Relaxed structures from a DFT study of these cases:
- N in place of one Al atom in the top plane of the Al/Rh-terminated RhAl(110) surface
- N in place of one Al atom 2.2 Å below the Al/Rh-terminated RhAl(110) surface
- N in place of one Al atom 4.3 Å below the Al/Rh-terminated RhAl(110) surface

They can include metastable forms, forms that only their symmetry keeps from distorting, and reference structures, such as a clean host or a free molecule. Many lattices were held, and may come from another functional. Learned potentials proposed many of the starting structures, and made any amorphous part.

A slab (35 Al, 1 N and 36 Rh atoms), relaxed in rev-vdW-DF2 with the first 24 atoms held:
72
Lattice="8.9631 0 0 -2.9877 8.4505 0 0 0 24.1" pbc="T T F"
Rh 4.482 0 5.5
Al 1.992 0.704 5.5
Rh -0.498 1.408 5.5
Al 5.975 2.113 5.5
Rh 3.486 2.817 5.5
Al 0.996 3.521 5.5
Rh -1.494 4.225 5.5
Al 4.979 4.929 5.5
Rh 2.49 5.634 5.5
Al 0 6.338 5.5
Rh -2.49 7.042 5.5
Al 3.984 7.746 5.5
Al 0 0 7.613
Rh 6.473 0.704 7.613
Al 3.984 1.408 7.613
Rh 1.494 2.113 7.613
Al -0.996 2.817 7.613
Rh 5.477 3.521 7.613
Al 2.988 4.225 7.613
Rh 0.498 4.929 7.613
Al -1.992 5.634 7.613
Rh 4.482 6.338 7.613
Al 1.992 7.042 7.613
Rh -0.498 7.746 7.613
Rh 4.482 0 9.719
Al 1.992 0.703 9.71
Rh 8.462 1.406 9.716
Al 5.976 2.112 9.71
Rh 3.483 2.815 9.722
Al 0.995 3.523 9.711
Rh -1.491 4.227 9.713
Al 4.98 4.931 9.712
Rh 2.493 5.634 9.729
Al 0.003 6.337 9.713
Rh -2.489 7.042 9.721
Al 3.983 7.745 9.714
Rh 6.474 0.703 11.815
Al 3.985 1.408 11.845
Rh 1.477 2.105 11.812
Al 7.965 2.814 11.835
Rh 5.489 3.526 11.802
Rh 0.502 4.929 11.816
Al -1.985 5.639 11.84
Rh 4.489 6.338 11.828
Rh -0.5 7.746 11.814
Al 5.973 8.446 11.841
Al 2.993 4.213 11.852
Al 1.988 7.051 11.859
Rh 4.472 0.02 13.89
Rh 8.43 1.387 13.91
Rh 3.489 2.83 13.888
Rh -1.476 4.227 13.882
Rh 2.488 5.624 13.902
Rh -2.464 7.054 13.924
Al 2.002 0.737 13.955
Al 5.947 2.131 13.964
Al 1 3.504 13.957
Al 4.99 4.927 13.959
Al 0.014 6.343 13.976
Al 3.97 7.734 13.973
Rh 6.323 0.682 15.936
Rh 1.426 2.092 15.943
Rh 5.564 3.581 15.945
Rh -0.387 7.841 15.938
Rh 0.484 4.888 15.959
Rh 4.51 6.327 15.96
Al 7.963 2.745 16.125
Al 3.034 4.114 16.089
Al -1.949 5.673 16.128
Al 5.952 8.44 16.122
Al 2.08 6.766 16.22
N 4.444 0.082 16.413

A slab (35 Al, 1 N and 36 Rh atoms), relaxed in rev-vdW-DF2 with the first 24 atoms held:
72
Lattice="8.9631 0 0 -2.9877 8.4505 0 0 0 24.1" pbc="T T F"
Rh 4.482 0 5.5
Al 1.992 0.704 5.5
Rh -0.498 1.408 5.5
Al 5.975 2.113 5.5
Rh 3.486 2.817 5.5
Al 0.996 3.521 5.5
Rh -1.494 4.225 5.5
Al 4.979 4.929 5.5
Rh 2.49 5.634 5.5
Al 0 6.338 5.5
Rh -2.49 7.042 5.5
Al 3.984 7.746 5.5
Al 0 0 7.613
Rh 6.473 0.704 7.613
Al 3.984 1.408 7.613
Rh 1.494 2.113 7.613
Al -0.996 2.817 7.613
Rh 5.477 3.521 7.613
Al 2.988 4.225 7.613
Rh 0.498 4.929 7.613
Al -1.992 5.634 7.613
Rh 4.482 6.338 7.613
Al 1.992 7.042 7.613
Rh -0.498 7.746 7.613
Rh 4.481 0.002 9.722
Al 1.991 0.705 9.713
Rh -0.497 1.41 9.719
Al 5.976 2.113 9.707
Rh 3.483 2.814 9.723
Al 0.995 3.521 9.715
Rh -1.491 4.225 9.717
Al 4.98 4.926 9.705
Rh 2.486 5.632 9.724
Al 0.001 6.336 9.713
Rh -2.487 7.042 9.716
Al 3.982 7.749 9.706
Al 8.958 0.008 11.845
Rh 6.478 0.711 11.809
Rh 1.482 2.107 11.829
Rh 5.489 3.52 11.803
Rh 0.49 4.923 11.825
Al -1.988 5.622 11.846
Rh 4.483 6.337 11.79
Rh -0.505 7.746 11.815
Al 3.981 1.408 11.859
Al 7.964 2.818 11.858
Al 2.99 4.209 11.852
Al 1.982 7.056 11.852
Rh 8.425 1.403 13.94
Rh 3.502 2.839 13.911
Al 4.973 4.943 13.918
Rh 2.485 5.631 13.877
Rh 6.459 7.041 13.883
Al 3.981 7.726 13.915
Rh 1.513 8.442 13.921
Al 2.033 0.713 13.961
Al 5.937 2.103 13.96
Al 0.996 3.511 13.984
Rh 7.45 4.203 13.954
Al -0.005 6.338 13.956
Rh 1.499 2.061 15.939
Rh 4.45 6.325 15.923
Rh -0.558 7.718 15.927
Rh 6.447 0.693 16.014
Rh 5.45 3.525 16.02
Rh 0.532 4.97 15.967
Al 2.966 4.183 16.103
Al -1.988 5.655 16.123
Al 1.952 7.081 16.111
Al 5.949 8.424 16.1
Al -0.749 2.895 16.306
N 6.57 2.328 17.026

A slab (35 Al, 1 N and 36 Rh atoms), relaxed in rev-vdW-DF2 with the first 24 atoms held:
72
Lattice="8.9631 0 0 -2.9877 8.4505 0 0 0 24.1" pbc="T T F"
Rh 4.482 0 5.5
Al 1.992 0.704 5.5
Rh -0.498 1.408 5.5
Al 5.975 2.113 5.5
Rh 3.486 2.817 5.5
Al 0.996 3.521 5.5
Rh -1.494 4.225 5.5
Al 4.979 4.929 5.5
Rh 2.49 5.634 5.5
Al 0 6.338 5.5
Rh -2.49 7.042 5.5
Al 3.984 7.746 5.5
Al 0 0 7.613
Rh 6.473 0.704 7.613
Al 3.984 1.408 7.613
Rh 1.494 2.113 7.613
Al -0.996 2.817 7.613
Rh 5.477 3.521 7.613
Al 2.988 4.225 7.613
Rh 0.498 4.929 7.613
Al -1.992 5.634 7.613
Rh 4.482 6.338 7.613
Al 1.992 7.042 7.613
Rh -0.498 7.746 7.613
Rh 4.491 0 9.71
Al 1.996 0.69 9.722
Rh -0.498 1.409 9.717
Al 5.975 2.113 9.717
Rh 3.487 2.818 9.72
Al 0.99 3.535 9.722
Rh 7.456 4.223 9.708
Al 4.978 4.928 9.718
Rh 2.501 5.64 9.715
Al 0.001 6.338 9.716
Rh 6.464 7.036 9.707
Al 3.983 7.746 9.717
Rh 6.474 0.7 11.813
Al 3.983 1.399 11.831
Rh 1.489 2.112 11.8
Al -1.001 2.831 11.836
Rh 5.478 3.526 11.833
Al 2.979 4.236 11.839
Rh 0.493 4.923 11.794
Al -1.962 5.645 11.836
Rh 4.486 6.34 11.825
Rh -0.501 7.747 11.793
Al -2.978 8.436 11.835
Al 1.951 7.024 11.868
Rh 4.479 0.001 13.882
Al 1.99 0.699 13.892
Rh 8.45 1.403 13.882
Rh 3.467 2.806 13.889
Al 0.989 3.521 13.898
Rh 7.45 4.257 13.91
Rh 2.47 5.635 13.897
Rh 6.48 7.008 13.905
Al 5.962 2.105 13.954
Al 4.917 4.927 13.998
Al 3.984 7.73 13.959
N -1.135 5.929 15.239
Rh 0.481 4.947 15.816
Rh -0.504 7.715 15.803
Rh 1.476 2.1 15.927
Rh 6.463 0.697 15.956
Rh 5.398 3.449 15.98
Rh 4.396 6.349 16
Al 3.958 1.359 16.133
Al 7.933 2.792 16.134
Al 2.955 4.216 16.122
Al 1.962 7.061 16.089
Al 5.938 8.449 16.136
Al 6.607 5.489 16.601

A slab (35 Al, 1 N and 36 Rh atoms), relaxed in rev-vdW-DF2 with the first 24 atoms held:
72
Lattice="8.9631 0 0 -2.9877 8.4505 0 0 0 24.1" pbc="T T F"
Rh 4.482 0 5.5
Al 1.992 0.704 5.5
Rh -0.498 1.408 5.5
Al 5.975 2.113 5.5
Rh 3.486 2.817 5.5
Al 0.996 3.521 5.5
Rh -1.494 4.225 5.5
Al 4.979 4.929 5.5
Rh 2.49 5.634 5.5
Al 0 6.338 5.5
Rh -2.49 7.042 5.5
Al 3.984 7.746 5.5
Al 0 0 7.613
Rh 6.473 0.704 7.613
Al 3.984 1.408 7.613
Rh 1.494 2.113 7.613
Al -0.996 2.817 7.613
Rh 5.477 3.521 7.613
Al 2.988 4.225 7.613
Rh 0.498 4.929 7.613
Al -1.992 5.634 7.613
Rh 4.482 6.338 7.613
Al 1.992 7.042 7.613
Rh -0.498 7.746 7.613
Rh 4.488 0.002 9.709
Al 1.996 0.715 9.712
Rh -0.497 1.414 9.708
Al 5.971 2.115 9.709
Rh 3.494 2.809 9.691
Rh 7.465 4.221 9.716
Al 4.944 4.916 9.699
Rh 2.493 5.648 9.691
Al 0.011 6.33 9.712
Rh -2.489 7.04 9.728
Al 3.985 7.745 9.71
Al 1.047 3.542 9.754
Al 0.022 0.012 11.838
Rh 6.501 0.715 11.819
Al 3.976 1.421 11.792
Rh 1.499 2.108 11.807
Al -0.983 2.834 11.838
Rh 5.467 3.526 11.797
Rh 0.511 4.937 11.813
Rh 4.478 6.331 11.799
Al 1.996 7.031 11.794
Rh -0.475 7.756 11.81
Al -1.931 5.637 11.854
N 4.045 4.6 12.902
Rh 3.534 2.844 13.831
Rh 2.543 5.644 13.835
Rh 4.531 0.019 13.886
Al 2.047 0.737 13.939
Rh -0.456 1.425 13.905
Al 1.052 3.532 13.907
Rh -1.418 4.23 13.929
Rh -2.417 7.088 13.914
Al 6.036 2.132 13.999
Al 0.056 6.355 13.95
Al 4.046 7.772 13.998
Al 5.236 5.023 14.229
Rh 1.592 2.162 15.923
Rh 0.612 4.952 15.935
Rh 6.538 0.729 15.987
Rh -0.418 7.78 15.955
Al 4.052 1.447 16.119
Rh 5.58 3.517 16.059
Rh 4.565 6.41 16.057
Al 2.068 7.058 16.119
Al 0.09 0.066 16.162
Al -0.89 2.832 16.168
Al 3.089 4.261 16.216
Al -1.86 5.667 16.227

A slab (35 Al, 1 N and 36 Rh atoms), relaxed in rev-vdW-DF2 with the first 24 atoms held:
72
Lattice="8.9631 0 0 -2.9877 8.4505 0 0 0 24.1" pbc="T T F"
Rh 4.482 0 5.5
Al 1.992 0.704 5.5
Rh -0.498 1.408 5.5
Al 5.975 2.113 5.5
Rh 3.486 2.817 5.5
Al 0.996 3.521 5.5
Rh -1.494 4.225 5.5
Al 4.979 4.929 5.5
Rh 2.49 5.634 5.5
Al 0 6.338 5.5
Rh -2.49 7.042 5.5
Al 3.984 7.746 5.5
Al 0 0 7.613
Rh 6.473 0.704 7.613
Al 3.984 1.408 7.613
Rh 1.494 2.113 7.613
Al -0.996 2.817 7.613
Rh 5.477 3.521 7.613
Al 2.988 4.225 7.613
Rh 0.498 4.929 7.613
Al -1.992 5.634 7.613
Rh 4.482 6.338 7.613
Al 1.992 7.042 7.613
Rh -0.498 7.746 7.613
Al 2 0.694 9.712
Rh -0.488 1.412 9.726
Al 5.978 2.098 9.712
Rh 3.463 2.871 9.727
Al 0.983 3.567 9.719
Rh 7.444 4.219 9.713
Al 4.953 4.971 9.72
Rh 2.488 5.64 9.692
Al 0.009 6.322 9.717
Rh -2.475 7.045 9.706
Al 3.992 7.733 9.717
Rh 1.502 8.433 9.7
Rh 6.498 0.685 11.816
Al 4.084 1.133 11.834
Rh 1.488 2.177 11.81
N 3.467 2.848 11.819
Al 7.937 2.825 11.831
Rh 5.43 3.571 11.812
Rh 0.472 4.922 11.82
Al -1.983 5.625 11.837
Rh 4.513 6.353 11.822
Al 2.039 6.92 11.835
Rh -0.498 7.718 11.818
Al -2.962 8.44 11.835
Rh -0.488 1.409 13.875
Rh 3.459 2.893 13.856
Rh 7.441 4.213 13.897
Rh 2.495 5.628 13.921
Rh -2.466 7.045 13.911
Rh 1.507 8.414 13.916
Al 2.008 0.695 13.961
Al 5.976 2.09 13.959
Al 0.975 3.562 13.952
Al 4.961 4.972 13.96
Al 0.007 6.312 13.967
Al 4.002 7.73 13.963
Rh 1.501 2.123 15.932
Rh 5.462 3.512 15.94
Rh 6.478 0.696 15.954
Rh 0.477 4.913 15.975
Rh 4.507 6.348 15.981
Rh -0.484 7.741 15.964
Al 0.015 0.019 16.139
Al 3.982 1.41 16.093
Al 7.959 2.806 16.147
Al 2.984 4.244 16.136
Al 6.969 5.621 16.146
Al 2.008 7.002 16.117
